Relaxed structures: Hf5Al2N3

A uniaxial stress strained Hf5Al2N3 along [11-20]. Positive strain is tensile. Indices refer to the conventional cell of the ordered crystal (R-3m). The atoms and the rest of the lattice relaxed, so that the only stress is the imposed one.

Hf5Al2N3 (R-3m), relaxed in PBEsol:
{"group": "R-3m", "cell": {"a": 3.162, "c": 50.543}, "sites": [["Al", "6c", 0, 0, 0.0963], ["Hf", "3a", 0, 0, 0], ["Hf", "6c", 0, 0, 0.1917], ["Hf", "6c", 0, 0, 0.2818], ["N", "3b", 0, 0, 0.5], ["N", "6c", 0, 0, 0.3589]]}

Hf5Al2N3 (R-3m), -1% uniaxial strain along [11-20], relaxed in r2SCAN:
{"group": "C2/m", "cell": {"a": 5.508, "b": 3.143, "c": 17.1, "beta": 96.18}, "sites": [["Al", "4i", 0.0939, 0, 0.2891], ["Hf", "2a", 0, 0, 0], ["Hf", "4i", 0.1919, 0, 0.5754], ["Hf", "4i", 0.2182, 0.5, 0.1557], ["N", "2d", 0, 0.5, 0.5], ["N", "4i", 0.1419, 0.5, 0.9245]]}

Hf5Al2N3 (R-3m), -1% uniaxial strain along [11-20], relaxed in PBEsol:
{"group": "C2/m", "cell": {"a": 5.485, "b": 3.13, "c": 16.999, "beta": 96.21}, "sites": [["Al", "4i", 0.0935, 0, 0.2889], ["Hf", "2a", 0, 0, 0], ["Hf", "4i", 0.192, 0, 0.575], ["Hf", "4i", 0.2175, 0.5, 0.1548], ["N", "2d", 0, 0.5, 0.5], ["N", "4i", 0.1417, 0.5, 0.9234]]}

Hf5Al2N3 (R-3m), -0.5% uniaxial strain along [11-20], relaxed in r2SCAN:
{"group": "C2/m", "cell": {"a": 5.504, "b": 3.159, "c": 17.075, "beta": 96.18}, "sites": [["Al", "4i", 0.0951, 0, 0.2891], ["Hf", "2a", 0, 0, 0], ["Hf", "4i", 0.1918, 0, 0.5754], ["Hf", "4i", 0.2184, 0.5, 0.1557], ["N", "2d", 0, 0.5, 0.5], ["N", "4i", 0.1417, 0.5, 0.9245]]}

Hf5Al2N3 (R-3m), -0.5% uniaxial strain along [11-20], relaxed in PBEsol:
{"group": "C2/m", "cell": {"a": 5.48, "b": 3.146, "c": 16.972, "beta": 96.19}, "sites": [["Al", "4i", 0.0949, 0, 0.2889], ["Hf", "2a", 0, 0, 0], ["Hf", "4i", 0.1918, 0, 0.575], ["Hf", "4i", 0.2179, 0.5, 0.1548], ["N", "2d", 0, 0.5, 0.5], ["N", "4i", 0.1414, 0.5, 0.9234]]}

Hf5Al2N3 (R-3m), +0.5% uniaxial strain along [11-20], relaxed in r2SCAN:
{"group": "C2/m", "cell": {"a": 5.495, "b": 3.191, "c": 17.025, "beta": 96.17}, "sites": [["Al", "4i", 0.0976, 0, 0.2891], ["Hf", "2a", 0, 0, 0], ["Hf", "4i", 0.1918, 0, 0.5753], ["Hf", "4i", 0.2187, 0.5, 0.1556], ["N", "2d", 0, 0.5, 0.5], ["N", "4i", 0.1413, 0.5, 0.9244]]}

Hf5Al2N3 (R-3m), +0.5% uniaxial strain along [11-20], relaxed in PBEsol:
{"group": "C2/m", "cell": {"a": 5.471, "b": 3.177, "c": 16.92, "beta": 96.17}, "sites": [["Al", "4i", 0.0977, 0, 0.2888], ["Hf", "2a", 0, 0, 0], ["Hf", "4i", 0.1915, 0, 0.575], ["Hf", "4i", 0.2186, 0.5, 0.1547], ["N", "2d", 0, 0.5, 0.5], ["N", "4i", 0.1409, 0.5, 0.9234]]}

Hf5Al2N3 (R-3m), +1% uniaxial strain along [11-20], relaxed in r2SCAN:
{"group": "C2/m", "cell": {"a": 5.491, "b": 3.207, "c": 17.0, "beta": 96.16}, "sites": [["Al", "4i", 0.0988, 0, 0.289], ["Hf", "2a", 0, 0, 0], ["Hf", "4i", 0.1917, 0, 0.5753], ["Hf", "4i", 0.2188, 0.5, 0.1556], ["N", "2d", 0, 0.5, 0.5], ["N", "4i", 0.1411, 0.5, 0.9244]]}

Hf5Al2N3 (R-3m), +1% uniaxial strain along [11-20], relaxed in PBEsol:
{"group": "C2/m", "cell": {"a": 5.467, "b": 3.193, "c": 16.895, "beta": 96.16}, "sites": [["Al", "4i", 0.099, 0, 0.2888], ["Hf", "2a", 0, 0, 0], ["Hf", "4i", 0.1913, 0, 0.5749], ["Hf", "4i", 0.2189, 0.5, 0.1547], ["N", "2d", 0, 0.5, 0.5], ["N", "4i", 0.1406, 0.5, 0.9234]]}

Hf5Al2N3 (R-3m), +1% uniaxial strain along [11-20], other dimensions held, relaxed in r2SCAN:
{"group": "C2/m", "cell": {"a": 5.499, "b": 3.207, "c": 17.05, "beta": 96.17}, "sites": [["Al", "4i", 0.0984, 0, 0.289], ["Hf", "2a", 0, 0, 0], ["Hf", "4i", 0.1917, 0, 0.5752], ["Hf", "4i", 0.2187, 0.5, 0.1554], ["N", "2d", 0, 0.5, 0.5], ["N", "4i", 0.1412, 0.5, 0.9246]]}

Hf5Al2N3 (R-3m), +1% uniaxial strain along [11-20], other dimensions held, relaxed in PBEsol:
{"group": "C2/m", "cell": {"a": 5.476, "b": 3.193, "c": 16.946, "beta": 96.18}, "sites": [["Al", "4i", 0.0986, 0, 0.2888], ["Hf", "2a", 0, 0, 0], ["Hf", "4i", 0.1914, 0, 0.5748], ["Hf", "4i", 0.2188, 0.5, 0.1545], ["N", "2d", 0, 0.5, 0.5], ["N", "4i", 0.1407, 0.5, 0.9235]]}
